Relaxed structures from a DFT study of MoBr4 adsorbed on Si-terminated hexagonal MoSi2(10-11)

They can include metastable forms and reference structures, such as a clean host or a free molecule. Learned potentials proposed many of the starting structures, and made any amorphous part.

A slab (Br4Mo19Si42), relaxed in rev-vdW-DF2 with the first 27 atoms held:
65
Lattice="10.3614 0 0 -1.1248 10.3002 0 0 0 22.5" pbc="T T F"
Si 4.466 0.665 6
Si 9.451 2.389 6.018
Si 7.545 4.098 6
Si 2.169 5.822 6.018
Si 0.262 7.532 6
Si 5.248 9.255 6.018
Si 1.502 1.751 6.596
Si 4.58 5.184 6.596
Si 7.659 8.617 6.596
Si 7.383 1.099 7.139
Mo 5.476 2.832 7.148
Si 0.1 4.532 7.139
Mo 8.555 6.265 7.148
Si 3.179 7.965 7.139
Mo 1.273 9.699 7.148
Mo 9.818 0.487 7.717
Mo 2.536 3.92 7.717
Mo 5.614 7.354 7.717
Si 3.408 1.566 8.296
Mo 8.417 3.292 8.287
Si 6.487 4.999 8.296
Mo 1.134 6.726 8.287
Si -0.796 8.433 8.296
Mo 4.213 10.159 8.287
Si 0.491 2.657 8.839
Si 3.57 6.09 8.839
Si 6.649 9.524 8.839
Si 1.381 0.371 9.365
Si 6.386 2.103 9.383
Si 4.48 3.805 9.387
Si 9.429 5.512 9.418
Si 7.538 7.217 9.409
Si 2.159 8.986 9.403
Si 1.472 4.899 10.018
Si 8.787 1.458 10.054
Si 4.564 8.304 10.059
Si 4.264 0.803 10.544
Mo 2.368 2.558 10.491
Si 0.077 7.649 10.489
Mo 8.489 9.368 10.549
Si 7.359 4.246 10.623
Mo 5.465 5.962 10.605
Mo 6.693 0.213 11.077
Mo 9.814 3.584 11.133
Mo 2.477 7.089 11.095
Mo 5.264 2.928 11.592
Mo 1.058 9.925 11.587
Mo 8.458 6.465 11.707
Si 6.453 8.182 11.736
Si 3.303 4.62 11.814
Si 0.36 1.283 11.885
Si 7.661 2.379 12.229
Si 0.51 5.772 12.211
Si 3.413 9.296 12.231
Si 8.661 0.157 12.665
Si -0.629 8.429 12.712
Si 3.18 1.673 12.817
Si 1.468 3.454 12.909
Si 3.979 6.676 12.893
Si 5.437 4.743 13.14
Mo 6.151 6.953 13.875
Br 8.137 5.361 14.067
Br 4.33 9.004 14.514
Br 7.836 9.26 14.738
Br 5.902 6.701 16.381

A slab (Br4Mo19Si42), relaxed in rev-vdW-DF2 with the first 27 atoms held:
65
Lattice="10.3614 0 0 -1.1248 10.3002 0 0 0 22.5" pbc="T T F"
Si 4.466 0.665 6
Si 9.451 2.389 6.018
Si 7.545 4.098 6
Si 2.169 5.822 6.018
Si 0.262 7.532 6
Si 5.248 9.255 6.018
Si 1.502 1.751 6.596
Si 4.58 5.184 6.596
Si 7.659 8.617 6.596
Si 7.383 1.099 7.139
Mo 5.476 2.832 7.148
Si 0.1 4.532 7.139
Mo 8.555 6.265 7.148
Si 3.179 7.965 7.139
Mo 1.273 9.699 7.148
Mo 9.818 0.487 7.717
Mo 2.536 3.92 7.717
Mo 5.614 7.354 7.717
Si 3.408 1.566 8.296
Mo 8.417 3.292 8.287
Si 6.487 4.999 8.296
Mo 1.134 6.726 8.287
Si -0.796 8.433 8.296
Mo 4.213 10.159 8.287
Si 0.491 2.657 8.839
Si 3.57 6.09 8.839
Si 6.649 9.524 8.839
Si 1.385 0.372 9.422
Si 6.374 2.101 9.403
Si 4.476 3.801 9.355
Si 9.449 5.543 9.407
Si 7.547 7.235 9.368
Si 2.144 8.958 9.422
Si 4.531 8.332 10.024
Si 8.761 1.472 10.064
Si 1.472 4.902 10.065
Si 4.272 0.816 10.547
Mo 2.355 2.56 10.5
Mo 5.429 5.994 10.475
Si 7.357 4.249 10.551
Si 0.071 7.713 10.642
Mo 8.529 9.414 10.554
Mo 6.689 0.19 11.115
Mo 9.764 3.631 11.139
Mo 2.51 7.006 11.182
Mo 5.287 3.045 11.583
Mo 8.299 6.441 11.598
Mo 1.149 9.948 11.703
Si 3.433 4.69 11.751
Si 6.295 8.11 11.786
Si 0.251 1.227 11.909
Si 7.675 2.416 12.245
Si 0.35 5.796 12.215
Si 3.532 9.237 12.228
Si 8.597 0.114 12.843
Si 3.542 1.729 12.807
Si 1.286 3.276 12.78
Si 6.285 5.118 12.814
Si 4.547 6.834 12.887
Si 8.458 8.343 13.053
Br 0.298 9.018 14.058
Mo 1.591 1.284 14.283
Br 2.101 3.856 14.993
Br 3.652 0.676 15.617
Br 9.839 1.639 15.555
